Relaxed structures from a DFT study of these cases:
- N,N-dimethylaniline adsorbed on bare TiN(100)
- the reaction PhNMe2 → C8H10N* + H* (by C-H scission, with the H going to the surface's N; PhNMe2 = N,N-dimethylaniline) on bare TiN(100)
- the reaction PhNMe2 → C8H10N* + H* (by C-H scission, on the surface's metal atoms; PhNMe2 = N,N-dimethylaniline) on bare TiN(100)

They can include metastable forms and reference structures, such as a clean host or a free molecule. Learned potentials proposed many of the starting structures, and made any amorphous part.

A slab (C8H11N53Ti52), relaxed in r2SCAN+rVV10 with the first 52 atoms held:
124
Lattice="10.77 0 0 0 10.77 0 0 0 27.5" pbc="T T F"
N 0 0 6
Ti 2.071 0.414 6
N 4.142 0.828 6
Ti 6.214 1.243 6
N 8.285 1.657 6
Ti 10.356 2.071 6
N 1.657 2.485 6
Ti 3.728 2.9 6
N 5.799 3.314 6
Ti 7.87 3.728 6
N 9.942 4.142 6
Ti 1.243 4.557 6
N 3.314 4.971 6
Ti 5.385 5.385 6
N 7.456 5.799 6
Ti 9.527 6.214 6
N 0.828 6.628 6
Ti 2.9 7.042 6
N 4.971 7.456 6
Ti 7.042 7.87 6
N 9.113 8.285 6
Ti 0.414 8.699 6
N 2.485 9.113 6
Ti 4.557 9.527 6
N 6.628 9.942 6
Ti 8.699 10.356 6
Ti 0 0 8.112
N 2.071 0.414 8.112
Ti 4.142 0.828 8.112
N 6.214 1.243 8.112
Ti 8.285 1.657 8.112
N 10.356 2.071 8.112
Ti 1.657 2.485 8.112
N 3.728 2.9 8.112
Ti 5.799 3.314 8.112
N 7.87 3.728 8.112
Ti 9.942 4.142 8.112
N 1.243 4.557 8.112
Ti 3.314 4.971 8.112
N 5.385 5.385 8.112
Ti 7.456 5.799 8.112
N 9.527 6.214 8.112
Ti 0.828 6.628 8.112
N 2.9 7.042 8.112
Ti 4.971 7.456 8.112
N 7.042 7.87 8.112
Ti 9.113 8.285 8.112
N 0.414 8.699 8.112
Ti 2.485 9.113 8.112
N 4.557 9.527 8.112
Ti 6.628 9.942 8.112
N 8.699 10.356 8.112
Ti 2.074 0.377 10.228
N 4.142 0.824 10.243
Ti 6.216 1.239 10.231
N 8.289 1.654 10.242
Ti 10.359 2.071 10.232
N 1.656 2.484 10.243
Ti 3.724 2.893 10.228
N 5.798 3.314 10.24
Ti 7.871 3.732 10.228
N 9.942 4.147 10.244
Ti 1.238 4.59 10.223
N 3.309 4.977 10.243
Ti 5.376 5.387 10.224
N 7.459 5.802 10.243
Ti 9.549 6.238 10.23
Ti 2.865 7.067 10.235
N 4.966 7.455 10.246
Ti 7.056 7.874 10.235
Ti 0.433 8.676 10.245
N 2.485 9.112 10.238
Ti 4.535 9.518 10.226
N 6.628 9.938 10.24
Ti 8.714 10.337 10.237
N 0.005 10.763 10.244
N 0.826 6.63 10.26
N 9.12 8.287 10.256
Ti 0.005 0.001 12.243
Ti 4.141 0.827 12.242
Ti 8.288 1.663 12.235
Ti 1.656 2.481 12.228
Ti 5.795 3.314 12.236
Ti 9.95 4.147 12.243
Ti 3.307 4.97 12.233
Ti 7.448 5.793 12.231
Ti 4.97 7.454 12.239
Ti 6.634 9.939 12.23
N 1.247 4.549 12.334
N 9.499 6.204 12.309
N 0.422 8.704 12.337
N 2.072 0.43 12.358
N 6.215 1.242 12.391
N 10.36 2.075 12.392
N 3.726 2.9 12.391
N 7.868 3.728 12.387
N 5.381 5.382 12.386
N 2.904 7.032 12.381
N 7.036 7.865 12.38
Ti 9.115 8.275 12.354
N 4.575 9.529 12.357
N 8.699 10.364 12.379
Ti 0.812 6.652 12.479
Ti 2.509 9.114 12.452
H 2.556 9.187 14.209
C 0.262 6.427 14.611
N 9.362 8.271 14.717
H 9.949 10.301 14.733
H 0.539 9.123 14.792
H 7.723 9.557 14.803
H 1.697 4.843 14.859
H 7.315 7.847 15.063
C 10.301 9.344 15.138
C 9.909 7.001 15.244
C 0.817 5.323 15.279
C 8.045 8.625 15.275
H 10.306 9.42 16.232
C 0.282 4.768 16.441
C 9.338 6.442 16.386
H 8.095 8.805 16.354
H 8.458 6.87 16.844
H 0.753 3.906 16.902
C 9.899 5.312 16.977
H 9.439 4.885 17.86
